Relaxed structures from a DFT study of an adatom of Au on free-standing monolayer 2H-WSe2

They can include metastable forms and reference structures, such as a clean host or a free molecule. Learned potentials proposed many of the starting structures, and made any amorphous part.

A slab (AuSe72W36, net moment 1 μB), relaxed in HSE06:
109
Lattice="19.7233 0 0 -9.8616 17.0809 0 0 0 19" pbc="T T F"
Se -0.001 1.897 6.716
Se 3.288 1.897 6.708
Se 6.575 1.897 6.708
Se 9.862 1.897 6.708
Se 13.148 1.897 6.708
Se 16.438 1.897 6.716
Se -1.643 4.741 6.714
Se 1.644 4.745 6.708
Se 4.931 4.744 6.707
Se 8.218 4.744 6.706
Se 11.506 4.744 6.707
Se 14.793 4.745 6.708
Se -3.286 7.589 6.711
Se 0 7.589 6.711
Se 3.287 7.592 6.708
Se 6.575 7.591 6.706
Se 9.862 7.591 6.706
Se 13.15 7.592 6.708
Se -4.93 10.438 6.709
Se -1.643 10.438 6.71
Se 1.644 10.438 6.709
Se 4.93 10.438 6.707
Se 8.218 10.438 6.707
Se 11.507 10.438 6.708
Se -6.575 13.286 6.711
Se -3.287 13.285 6.71
Se 0.001 13.285 6.71
Se 3.289 13.286 6.711
Se 6.574 13.285 6.708
Se 9.863 13.285 6.708
Se -8.221 16.133 6.714
Se -4.932 16.132 6.711
Se -1.643 16.131 6.709
Se 1.645 16.132 6.711
Se 4.934 16.133 6.714
Se 8.218 16.134 6.715
W -0.001 0 8.38
W 3.286 0.001 8.373
W 6.575 0 8.37
W 9.862 0 8.371
W 13.15 0.001 8.373
W 16.438 0.001 8.381
W -1.644 2.845 8.38
W 1.649 2.849 8.368
W 4.933 2.847 8.369
W 8.218 2.847 8.369
W 11.504 2.847 8.369
W 14.788 2.849 8.368
W -3.287 5.692 8.373
W 0.001 5.692 8.373
W 3.288 5.695 8.369
W 6.575 5.694 8.368
W 9.862 5.694 8.368
W 13.148 5.694 8.369
W -4.931 8.54 8.371
W -1.643 8.54 8.372
W 1.644 8.54 8.37
W 4.931 8.54 8.369
W 8.218 8.54 8.368
W 11.506 8.54 8.369
W -6.574 11.387 8.37
W -3.287 11.387 8.371
W 0 11.387 8.371
W 3.288 11.387 8.37
W 6.574 11.386 8.369
W 9.863 11.386 8.369
W -8.219 14.234 8.373
W -4.931 14.234 8.372
W -1.643 14.234 8.371
W 1.644 14.234 8.372
W 4.933 14.234 8.373
W 8.218 14.228 8.368
Se -0.004 1.895 10.042
Se 3.29 1.9 10.033
Se 6.576 1.898 10.031
Se 9.861 1.898 10.031
Se 13.146 1.9 10.033
Se 16.439 1.896 10.042
Se -1.643 4.747 10.039
Se 1.647 4.746 10.033
Se 4.933 4.745 10.03
Se 8.218 4.745 10.03
Se 11.504 4.745 10.03
Se 14.79 4.746 10.033
Se -3.288 7.592 10.033
Se 0.001 7.592 10.033
Se 3.289 7.592 10.031
Se 6.575 7.591 10.029
Se 9.862 7.591 10.029
Se 13.148 7.592 10.031
Se -4.931 10.438 10.032
Se -1.643 10.438 10.033
Se 1.644 10.438 10.032
Se 4.931 10.437 10.031
Se 8.218 10.437 10.03
Se 11.505 10.437 10.031
Se -6.574 13.284 10.033
Se -3.287 13.285 10.033
Se 0 13.285 10.033
Se 3.288 13.284 10.033
Se 6.575 13.281 10.032
Se 9.862 13.282 10.032
Se -8.216 16.13 10.038
Se -4.93 16.132 10.033
Se -1.643 16.132 10.032
Se 1.643 16.132 10.033
Se 4.928 16.13 10.039
Se 8.218 16.135 10.042
Au 18.111 0.96 12.294

A slab (AuSe72W36, charge -1), relaxed in r2SCAN+rVV10:
109
Lattice="19.7951 0 0 -9.8975 17.143 0 0 0 19" pbc="T T F"
Se 0.001 1.886 6.742
Se 3.296 1.905 6.719
Se 6.597 1.904 6.718
Se 9.898 1.903 6.717
Se 13.199 1.904 6.717
Se 16.501 1.905 6.718
Se -1.646 4.756 6.728
Se 1.647 4.755 6.729
Se 4.946 4.763 6.72
Se 8.247 4.763 6.717
Se 11.549 4.763 6.717
Se 14.85 4.764 6.72
Se -3.297 7.62 6.726
Se 0 7.618 6.729
Se 3.298 7.62 6.726
Se 6.596 7.621 6.72
Se 9.898 7.621 6.718
Se 13.2 7.621 6.72
Se -4.952 10.483 6.73
Se -1.65 10.477 6.729
Se 1.65 10.476 6.729
Se 4.952 10.482 6.73
Se 8.246 10.479 6.718
Se 11.55 10.48 6.719
Se -6.614 13.342 6.743
Se -3.305 13.333 6.73
Se 0 13.331 6.726
Se 3.306 13.333 6.729
Se 6.614 13.342 6.742
Se 9.898 13.35 6.736
Se -8.262 16.181 6.736
Se -4.95 16.186 6.72
Se -1.649 16.187 6.72
Se 1.65 16.187 6.72
Se 4.951 16.187 6.719
Se 8.263 16.181 6.734
W 3.297 -0.001 8.372
W 6.599 -0.001 8.382
W 9.898 -0.001 8.383
W 13.197 -0.001 8.381
W 1.653 2.85 8.395
W 4.949 2.858 8.382
W 8.249 2.857 8.381
W 11.548 2.857 8.38
W 14.848 2.857 8.381
W 18.144 2.851 8.394
W -3.297 5.714 8.388
W 0 5.713 8.393
W 3.299 5.713 8.389
W 6.598 5.715 8.384
W 9.898 5.714 8.381
W 13.198 5.715 8.383
W -4.949 8.572 8.389
W -1.649 8.571 8.392
W 1.649 8.571 8.392
W 4.949 8.572 8.389
W 8.247 8.572 8.382
W 11.549 8.572 8.382
W -3.299 11.429 8.394
W 0 11.428 8.393
W 3.299 11.429 8.393
W 6.605 11.429 8.394
W 9.897 11.431 8.371
W 13.19 11.43 8.395
W -4.952 14.29 8.395
W -1.65 14.286 8.389
W 1.651 14.286 8.388
W 4.952 14.29 8.394
W 8.263 14.294 8.425
W 11.533 14.293 8.425
W 6.603 17.141 8.371
W 9.897 17.125 8.423
Se 6.599 1.905 10.045
Se 9.899 1.906 10.046
Se 13.198 1.905 10.044
Se 4.951 4.76 10.05
Se 8.25 4.761 10.046
Se 11.547 4.761 10.046
Se 14.846 4.759 10.049
Se 9.898 7.619 10.044
Se 13.194 7.619 10.05
Se 1.652 16.193 10.05
Se 0.001 1.904 10.072
Se 3.305 1.896 10.052
Se 16.492 1.896 10.05
Se -1.651 4.758 10.055
Se 1.651 4.758 10.055
Se -3.301 7.618 10.054
Se 0 7.618 10.057
Se 3.301 7.618 10.054
Se 6.601 7.619 10.05
Se -4.952 10.476 10.056
Se -1.65 10.476 10.058
Se 1.65 10.476 10.058
Se 4.952 10.477 10.055
Se 8.258 10.477 10.052
Se 11.537 10.477 10.052
Se -6.598 13.333 10.073
Se -3.301 13.337 10.057
Se 0.001 13.336 10.054
Se 3.302 13.337 10.056
Se 6.598 13.333 10.072
Se 9.898 13.338 10.104
Se -8.25 16.189 10.102
Se -4.953 16.199 10.051
Se -1.65 16.193 10.05
Se 4.955 16.199 10.05
Se 8.251 16.188 10.102
Au 9.895 15.224 12.283

A slab (AuSe72W36, charge -1), relaxed in r2SCAN+rVV10:
109
Lattice="19.7951 0 0 -9.8975 17.143 0 0 0 19" pbc="T T F"
Se 0 1.892 6.689
Se 3.295 1.902 6.698
Se 6.598 1.903 6.693
Se 9.898 1.903 6.696
Se 13.198 1.904 6.694
Se 16.501 1.902 6.699
Se -1.649 4.754 6.697
Se 1.649 4.754 6.697
Se 4.948 4.762 6.693
Se 8.248 4.762 6.696
Se 11.548 4.762 6.696
Se 14.848 4.761 6.694
Se -3.298 7.618 6.697
Se 0 7.617 6.696
Se 3.299 7.618 6.696
Se 6.598 7.62 6.696
Se 9.898 7.62 6.697
Se 13.198 7.62 6.697
Se -4.949 10.478 6.697
Se -1.649 10.476 6.697
Se 1.65 10.476 6.697
Se 4.95 10.478 6.697
Se 8.248 10.477 6.695
Se 11.548 10.477 6.695
Se -6.604 13.338 6.698
Se -3.301 13.334 6.697
Se 0 13.333 6.697
Se 3.302 13.335 6.697
Se 6.605 13.338 6.698
Se 9.898 13.338 6.699
Se -8.259 16.197 6.692
Se -4.956 16.193 6.698
Se -1.651 16.19 6.696
Se 1.652 16.19 6.696
Se 4.957 16.193 6.698
Se 8.259 16.197 6.692
W 0 0.002 8.378
W 6.597 0.001 8.359
W 9.898 -0.002 8.36
W 13.199 0.001 8.36
W -1.636 2.848 8.359
W 1.637 2.848 8.358
W 4.951 2.858 8.356
W 8.247 2.856 8.359
W 11.549 2.856 8.359
W 14.844 2.858 8.356
W -3.299 5.712 8.36
W 0 5.711 8.36
W 3.3 5.713 8.359
W 6.597 5.714 8.359
W 9.898 5.714 8.36
W 13.199 5.714 8.36
W -4.947 8.572 8.361
W -1.648 8.571 8.361
W 1.649 8.571 8.361
W 4.948 8.572 8.361
W 8.248 8.573 8.36
W 11.548 8.573 8.36
W -6.599 11.43 8.361
W -3.299 11.429 8.361
W 0 11.429 8.361
W 3.3 11.43 8.361
W 6.6 11.43 8.361
W 9.898 11.426 8.357
W -8.25 14.299 8.36
W -4.951 14.287 8.361
W -1.65 14.285 8.361
W 1.651 14.285 8.361
W 4.952 14.287 8.361
W 8.251 14.299 8.359
W -6.611 17.138 8.36
W 6.612 17.137 8.361
Se 3.297 1.904 10.026
Se 6.595 1.905 10.024
Se 9.898 1.904 10.024
Se 13.2 1.905 10.024
Se 16.499 1.904 10.027
Se -1.646 4.755 10.025
Se 1.647 4.755 10.025
Se 4.948 4.759 10.024
Se 8.247 4.761 10.023
Se 11.548 4.761 10.023
Se 14.848 4.759 10.024
Se -3.297 7.617 10.025
Se 0.001 7.615 10.025
Se 3.299 7.617 10.025
Se 6.599 7.619 10.024
Se 9.898 7.619 10.024
Se 13.198 7.619 10.025
Se -4.949 10.478 10.025
Se -1.649 10.476 10.025
Se 1.65 10.476 10.025
Se 4.951 10.478 10.025
Se 8.251 10.478 10.025
Se 11.546 10.479 10.025
Se -6.603 13.339 10.026
Se -3.302 13.335 10.025
Se 0 13.334 10.025
Se 3.303 13.335 10.025
Se 6.604 13.339 10.026
Se 9.898 13.336 10.027
Se -4.956 16.192 10.025
Se -1.652 16.191 10.024
Se 1.652 16.191 10.025
Se 4.956 16.192 10.026
Se 0 1.89 10.067
Se -8.259 16.198 10.064
Se 8.261 16.198 10.065
Au -0.017 0.053 12.311

A slab (AuSe72W36, charge -1), relaxed in HSE06:
109
Lattice="19.7233 0 0 -9.8616 17.0809 0 0 0 19" pbc="T T F"
Se 0 1.884 6.625
Se 3.282 1.895 6.631
Se 6.573 1.897 6.624
Se 9.862 1.896 6.625
Se 13.15 1.897 6.624
Se 16.442 1.895 6.632
Se -1.642 4.735 6.63
Se 1.642 4.735 6.63
Se 4.929 4.744 6.624
Se 8.217 4.744 6.625
Se 11.506 4.744 6.625
Se 14.794 4.744 6.624
Se -3.286 7.59 6.627
Se 0 7.588 6.627
Se 3.286 7.59 6.627
Se 6.573 7.592 6.625
Se 9.862 7.592 6.624
Se 13.15 7.592 6.625
Se -4.931 10.44 6.627
Se -1.644 10.438 6.627
Se 1.644 10.438 6.627
Se 4.932 10.441 6.627
Se 8.218 10.44 6.624
Se 11.506 10.44 6.624
Se -6.582 13.291 6.63
Se -3.29 13.287 6.627
Se 0 13.285 6.627
Se 3.29 13.287 6.627
Se 6.582 13.291 6.629
Se 9.862 13.292 6.631
Se -8.23 16.139 6.626
Se -4.94 16.136 6.63
Se -1.646 16.132 6.627
Se 1.646 16.132 6.627
Se 4.94 16.136 6.63
Se 8.23 16.14 6.625
W -0.001 0.001 8.31
W 6.572 0.001 8.287
W 9.862 -0.001 8.287
W 13.151 0.001 8.287
W -1.633 2.837 8.29
W 1.633 2.837 8.29
W 4.933 2.848 8.284
W 8.217 2.846 8.285
W 11.506 2.846 8.285
W 14.79 2.848 8.284
W -3.287 5.691 8.287
W 0 5.691 8.288
W 3.287 5.692 8.287
W 6.573 5.694 8.285
W 9.862 5.694 8.284
W 13.15 5.694 8.285
W -4.93 8.541 8.287
W -1.643 8.54 8.288
W 1.643 8.54 8.287
W 4.93 8.541 8.286
W 8.218 8.542 8.285
W 11.506 8.542 8.285
W -6.576 11.389 8.287
W -3.287 11.388 8.288
W 0 11.387 8.288
W 3.288 11.388 8.287
W 6.577 11.389 8.287
W 9.862 11.385 8.283
W -8.222 14.248 8.29
W -4.933 14.236 8.288
W -1.645 14.234 8.288
W 1.645 14.234 8.288
W 4.933 14.236 8.288
W 8.222 14.248 8.289
W -6.588 17.077 8.29
W 6.588 17.077 8.29
Se 6.572 1.899 9.947
Se 9.862 1.898 9.946
Se 13.151 1.899 9.947
Se -1.641 4.738 9.95
Se 1.641 4.738 9.949
Se 4.931 4.742 9.947
Se 8.218 4.745 9.945
Se 11.506 4.745 9.945
Se 14.793 4.742 9.947
Se -3.286 7.589 9.948
Se 0 7.588 9.949
Se 3.287 7.589 9.948
Se 6.575 7.592 9.946
Se 9.862 7.592 9.945
Se 13.149 7.592 9.946
Se -4.932 10.44 9.948
Se -1.644 10.438 9.948
Se 1.644 10.438 9.948
Se 4.933 10.44 9.947
Se 8.22 10.44 9.947
Se 11.503 10.44 9.947
Se -6.579 13.291 9.949
Se -3.29 13.287 9.949
Se 0 13.286 9.948
Se 3.29 13.287 9.948
Se 6.579 13.291 9.949
Se -4.938 16.133 9.95
Se -1.646 16.133 9.948
Se 1.646 16.133 9.948
Se 4.938 16.133 9.95
Se 0 1.881 9.993
Se 3.287 1.898 9.953
Se 16.436 1.898 9.953
Se 9.862 13.285 9.952
Se -8.232 16.14 9.991
Se 8.232 16.14 9.992
Au 19.711 0.016 12.376

A slab (AuSe72W36, charge +1), relaxed in HSE06:
109
Lattice="19.7233 0 0 -9.8616 17.0809 0 0 0 19" pbc="T T F"
Se 0.014 1.902 6.703
Se 3.297 1.893 6.706
Se 6.584 1.894 6.697
Se 9.87 1.894 6.697
Se 13.157 1.893 6.706
Se 16.439 1.903 6.702
Se -1.635 4.739 6.706
Se 1.655 4.743 6.7
Se 4.941 4.739 6.697
Se 8.227 4.739 6.697
Se 11.513 4.739 6.697
Se 14.799 4.743 6.7
Se -3.278 7.586 6.698
Se 0.009 7.586 6.698
Se 3.297 7.586 6.698
Se 6.584 7.585 6.697
Se 9.87 7.585 6.697
Se 13.158 7.586 6.698
Se -4.922 10.433 6.698
Se -1.634 10.433 6.698
Se 1.653 10.433 6.698
Se 4.938 10.429 6.7
Se 8.227 10.432 6.706
Se 11.516 10.429 6.7
Se -6.566 13.28 6.706
Se -3.278 13.28 6.698
Se 0.009 13.28 6.698
Se 3.297 13.281 6.706
Se 6.578 13.27 6.702
Se 9.877 13.27 6.702
Se -8.198 16.127 6.703
Se -4.918 16.127 6.7
Se -1.635 16.127 6.698
Se 1.648 16.127 6.7
Se 4.928 16.126 6.702
Se 8.227 16.127 6.746
W 0.053 0.02 8.374
W 16.401 0.02 8.372
W -1.635 2.84 8.371
W 4.944 2.844 8.362
W 8.227 2.842 8.359
W 11.51 2.844 8.362
W 1.654 2.851 8.368
W 14.8 2.851 8.368
W -3.281 5.691 8.363
W 0.012 5.691 8.363
W 3.299 5.689 8.361
W 6.584 5.688 8.359
W 9.87 5.688 8.359
W 13.155 5.69 8.361
W -4.922 8.535 8.36
W -1.635 8.535 8.36
W 1.653 8.535 8.36
W 4.941 8.532 8.361
W 8.227 8.531 8.362
W 11.514 8.532 8.361
W -6.564 11.378 8.363
W -3.278 11.382 8.36
W 0.009 11.382 8.36
W 3.295 11.378 8.363
W 6.576 11.376 8.368
W 9.878 11.376 8.368
W -8.21 14.23 8.371
W -4.918 14.23 8.363
W -1.635 14.229 8.36
W 1.649 14.23 8.363
W 4.941 14.23 8.371
W 8.227 14.178 8.373
W -6.556 17.072 8.368
W -3.276 17.078 8.361
W 0.007 17.078 8.361
W 3.287 17.073 8.368
Se 8.226 16.127 9.921
Se 0.019 1.914 10.035
Se 3.305 1.897 10.026
Se 6.587 1.894 10.024
Se 9.867 1.894 10.024
Se 13.15 1.898 10.026
Se 16.435 1.913 10.035
Se -1.635 4.749 10.025
Se 4.943 4.742 10.024
Se 8.227 4.74 10.022
Se 11.511 4.742 10.024
Se 1.658 4.751 10.027
Se 14.796 4.751 10.027
Se -3.278 7.59 10.024
Se 0.009 7.59 10.024
Se 3.296 7.586 10.023
Se 6.583 7.583 10.024
Se 9.871 7.583 10.024
Se 13.158 7.586 10.023
Se -4.919 10.431 10.024
Se -1.635 10.433 10.021
Se 1.65 10.431 10.024
Se 4.933 10.423 10.027
Se 8.227 10.424 10.026
Se 11.522 10.423 10.027
Se -6.557 13.275 10.025
Se -3.275 13.278 10.024
Se 0.006 13.278 10.024
Se 3.289 13.276 10.026
Se 6.571 13.261 10.035
Se 9.884 13.261 10.035
Se -8.186 16.125 10.035
Se -4.909 16.125 10.027
Se -1.635 16.126 10.023
Se 1.64 16.126 10.027
Se 4.917 16.126 10.035
Au 8.21 16.122 12.303

A slab (AuSe72W36, net moment 1 μB), relaxed in HSE06:
109
Lattice="19.7233 0 0 -9.8616 17.0809 0 0 0 19" pbc="T T F"
Se 0 1.894 6.716
Se 3.287 1.899 6.71
Se 6.574 1.898 6.709
Se 9.862 1.897 6.708
Se 13.149 1.898 6.709
Se 16.436 1.899 6.71
Se -1.643 4.743 6.713
Se 1.643 4.743 6.713
Se 4.93 4.745 6.709
Se 8.218 4.745 6.708
Se 11.506 4.745 6.708
Se 14.793 4.745 6.709
Se -3.287 7.592 6.711
Se 0 7.591 6.712
Se 3.287 7.592 6.711
Se 6.574 7.591 6.709
Se 9.862 7.592 6.709
Se 13.15 7.591 6.709
Se -4.932 10.44 6.713
Se -1.644 10.438 6.712
Se 1.644 10.438 6.712
Se 4.932 10.44 6.713
Se 8.217 10.438 6.71
Se 11.506 10.438 6.71
Se -6.577 13.287 6.716
Se -3.289 13.285 6.713
Se 0 13.284 6.711
Se 3.289 13.285 6.713
Se 6.578 13.287 6.716
Se 9.862 13.287 6.717
Se -8.219 16.131 6.717
Se -4.93 16.131 6.71
Se -1.643 16.131 6.709
Se 1.643 16.131 6.709
Se 4.93 16.131 6.71
Se 8.22 16.131 6.717
W 3.292 0.003 8.37
W 6.576 0 8.371
W 9.862 0 8.37
W 13.148 0 8.371
W 16.431 0.003 8.37
W -1.644 2.845 8.375
W 1.644 2.845 8.375
W 4.932 2.848 8.371
W 8.219 2.847 8.369
W 11.505 2.847 8.369
W 14.792 2.848 8.371
W -3.287 5.693 8.372
W 0 5.693 8.373
W 3.288 5.693 8.372
W 6.575 5.693 8.37
W 9.862 5.693 8.369
W 13.149 5.693 8.37
W -4.931 8.54 8.372
W -1.643 8.54 8.373
W 1.644 8.54 8.373
W 4.931 8.54 8.372
W 8.218 8.539 8.371
W 11.506 8.539 8.371
W -6.576 11.388 8.375
W -3.287 11.387 8.373
W 0 11.387 8.373
W 3.287 11.387 8.373
W 6.576 11.388 8.375
W 9.862 11.381 8.37
W -8.219 14.235 8.382
W -4.932 14.235 8.375
W -1.643 14.234 8.372
W 1.644 14.234 8.372
W 4.932 14.235 8.375
W 8.22 14.235 8.382
W -9.861 17.079 8.382
Se 0 1.901 10.04
Se 3.291 1.899 10.034
Se 6.576 1.898 10.031
Se 9.862 1.898 10.031
Se 13.148 1.898 10.031
Se 16.433 1.899 10.034
Se -1.644 4.745 10.035
Se 1.645 4.745 10.035
Se 4.932 4.745 10.033
Se 8.219 4.744 10.031
Se 11.505 4.744 10.031
Se 14.792 4.745 10.033
Se -3.287 7.591 10.034
Se 0 7.592 10.035
Se 3.288 7.591 10.034
Se 6.575 7.59 10.033
Se 9.862 7.59 10.031
Se 13.149 7.59 10.033
Se -4.931 10.437 10.035
Se -1.643 10.438 10.035
Se 1.644 10.438 10.035
Se 4.931 10.437 10.035
Se 8.219 10.435 10.034
Se 11.505 10.435 10.034
Se -6.572 13.284 10.04
Se -3.286 13.286 10.035
Se 0 13.285 10.034
Se 3.287 13.286 10.035
Se 6.572 13.284 10.04
Se 9.862 13.289 10.043
Se -8.221 16.13 10.043
Se -4.928 16.134 10.034
Se -1.643 16.133 10.033
Se 1.643 16.133 10.033
Se 4.928 16.134 10.034
Se 8.221 16.13 10.043
Au 9.852 15.148 12.292

A slab (AuSe72W36, net moment 1 μB), relaxed in HSE06:
109
Lattice="19.7233 0 0 -9.8616 17.0809 0 0 0 19" pbc="T T F"
Se 0.002 1.896 6.657
Se 3.288 1.898 6.654
Se 6.576 1.897 6.652
Se 9.863 1.897 6.652
Se 13.15 1.898 6.654
Se 16.436 1.898 6.655
Se -1.642 4.742 6.656
Se 1.645 4.743 6.655
Se 4.932 4.744 6.653
Se 8.219 4.744 6.652
Se 11.507 4.744 6.652
Se 14.794 4.745 6.653
Se -3.285 7.591 6.654
Se 0.002 7.59 6.654
Se 3.289 7.591 6.654
Se 6.575 7.591 6.652
Se 9.863 7.591 6.652
Se 13.151 7.591 6.653
Se -4.929 10.438 6.654
Se -1.642 10.438 6.654
Se 1.646 10.438 6.654
Se 4.933 10.438 6.655
Se 8.219 10.438 6.654
Se 11.508 10.437 6.653
Se -6.575 13.286 6.658
Se -3.286 13.284 6.654
Se 0.002 13.284 6.654
Se 3.291 13.285 6.656
Se 6.578 13.285 6.657
Se 9.865 13.285 6.656
Se -8.216 16.13 6.656
Se -4.928 16.13 6.653
Se -1.642 16.131 6.653
Se 1.644 16.131 6.653
Se 4.931 16.132 6.654
Se 8.22 16.131 6.665
W 0.009 0 8.322
W 3.292 -0.001 8.314
W 6.577 0 8.314
W 9.863 0 8.314
W 13.148 -0.001 8.316
W 16.428 0.005 8.316
W -1.642 2.844 8.319
W 1.645 2.846 8.317
W 4.933 2.847 8.314
W 8.219 2.846 8.313
W 11.506 2.847 8.314
W 14.793 2.849 8.316
W -3.286 5.693 8.316
W 0.002 5.693 8.316
W 3.289 5.693 8.315
W 6.576 5.693 8.314
W 9.863 5.693 8.313
W 13.15 5.693 8.314
W -4.929 8.54 8.315
W -1.642 8.54 8.315
W 1.645 8.54 8.315
W 4.933 8.54 8.315
W 8.219 8.539 8.314
W 11.507 8.539 8.314
W -6.573 11.386 8.316
W -3.285 11.387 8.315
W 0.002 11.387 8.315
W 3.289 11.386 8.316
W 6.576 11.387 8.317
W 9.865 11.384 8.314
W -8.218 14.234 8.323
W -4.929 14.234 8.316
W -1.642 14.233 8.315
W 1.645 14.234 8.315
W 4.935 14.235 8.319
W 8.223 14.226 8.322
Se 0.004 1.9 9.983
Se 3.291 1.897 9.977
Se 6.577 1.898 9.975
Se 9.862 1.898 9.975
Se 13.148 1.899 9.976
Se 16.434 1.902 9.98
Se -1.642 4.744 9.978
Se 1.646 4.745 9.978
Se 4.933 4.744 9.976
Se 8.22 4.744 9.975
Se 11.506 4.745 9.975
Se 14.792 4.746 9.977
Se -3.286 7.591 9.977
Se 0.002 7.591 9.977
Se 3.289 7.591 9.976
Se 6.576 7.59 9.976
Se 9.863 7.59 9.975
Se 13.15 7.591 9.976
Se -4.929 10.437 9.977
Se -1.642 10.438 9.977
Se 1.645 10.438 9.977
Se 4.932 10.436 9.978
Se 8.221 10.436 9.977
Se 11.507 10.436 9.977
Se -6.571 13.283 9.98
Se -3.285 13.284 9.977
Se 0.001 13.285 9.977
Se 3.288 13.285 9.977
Se 6.575 13.281 9.983
Se 9.864 13.28 9.985
Se -8.212 16.133 9.985
Se -4.927 16.132 9.977
Se -1.642 16.132 9.976
Se 1.643 16.132 9.977
Se 4.926 16.132 9.98
Se 8.231 16.125 9.972
Au 9.164 15.578 12.348

A slab (AuSe72W36, charge -1), relaxed in HSE06:
109
Lattice="19.7233 0 0 -9.8616 17.0809 0 0 0 19" pbc="T T F"
Se -0.006 1.882 6.689
Se 3.277 1.9 6.666
Se 6.567 1.9 6.663
Se 9.855 1.9 6.662
Se 13.144 1.9 6.664
Se 16.434 1.9 6.666
Se -1.646 4.741 6.674
Se 1.634 4.742 6.674
Se 4.921 4.749 6.665
Se 8.21 4.749 6.662
Se 11.501 4.749 6.662
Se 14.79 4.749 6.665
Se -3.292 7.596 6.67
Se -0.006 7.594 6.673
Se 3.28 7.596 6.67
Se 6.566 7.597 6.665
Se 9.856 7.597 6.663
Se 13.145 7.597 6.665
Se -4.941 10.448 6.674
Se -1.651 10.442 6.673
Se 1.639 10.442 6.673
Se 4.929 10.448 6.674
Se 8.211 10.446 6.666
Se 11.5 10.446 6.666
Se -6.597 13.298 6.689
Se -3.301 13.289 6.674
Se -0.006 13.287 6.67
Se 3.288 13.289 6.674
Se 6.585 13.298 6.689
Se 9.855 13.308 6.683
Se -8.241 16.126 6.683
Se -4.941 16.133 6.666
Se -1.651 16.132 6.665
Se 1.638 16.132 6.665
Se 4.928 16.133 6.666
Se 8.228 16.126 6.683
W 3.277 0.001 8.317
W 6.568 0.003 8.324
W 9.855 0.002 8.325
W 13.143 0.003 8.324
W 16.434 0.001 8.317
W 1.64 2.845 8.336
W 18.071 2.845 8.336
W 4.924 2.851 8.324
W 8.212 2.85 8.322
W 11.499 2.85 8.322
W 14.787 2.851 8.324
W -0.006 5.696 8.334
W 3.28 5.696 8.33
W 6.567 5.698 8.325
W 9.855 5.697 8.322
W 13.144 5.698 8.325
W 16.431 5.696 8.33
W -1.65 8.544 8.333
W 1.637 8.544 8.333
W 4.925 8.545 8.33
W 8.211 8.544 8.324
W 11.5 8.544 8.324
W 14.786 8.545 8.33
W -3.294 11.391 8.334
W -0.006 11.39 8.333
W 3.282 11.391 8.334
W 6.574 11.391 8.336
W 9.856 11.396 8.317
W 13.136 11.391 8.336
W -4.94 14.243 8.336
W -1.651 14.237 8.33
W 1.638 14.237 8.33
W 4.928 14.243 8.336
W 8.226 14.246 8.369
W 11.485 14.246 8.369
W 9.855 17.068 8.369
Se -0.006 1.904 10.01
Se 3.286 1.893 9.991
Se 6.569 1.901 9.983
Se 9.855 1.902 9.984
Se 13.142 1.902 9.983
Se 16.425 1.893 9.991
Se -1.651 4.745 9.993
Se 1.639 4.745 9.993
Se 4.926 4.746 9.988
Se 8.213 4.748 9.984
Se 11.498 4.748 9.984
Se 14.785 4.746 9.988
Se -3.295 7.594 9.991
Se -0.006 7.595 9.994
Se 3.283 7.594 9.991
Se 6.571 7.595 9.988
Se 9.856 7.595 9.983
Se 13.14 7.595 9.988
Se -4.94 10.442 9.993
Se -1.65 10.442 9.994
Se 1.638 10.442 9.994
Se 4.928 10.442 9.993
Se 8.221 10.442 9.991
Se 11.49 10.442 9.991
Se -6.578 13.287 10.01
Se -3.295 13.292 9.993
Se -0.006 13.291 9.991
Se 3.283 13.292 9.993
Se 6.566 13.287 10.01
Se 9.855 13.296 10.044
Se -8.23 16.132 10.044
Se -4.942 16.144 9.991
Se -1.651 16.137 9.988
Se 1.639 16.137 9.988
Se 4.929 16.144 9.991
Se 8.217 16.132 10.044
Au 9.857 15.186 12.338
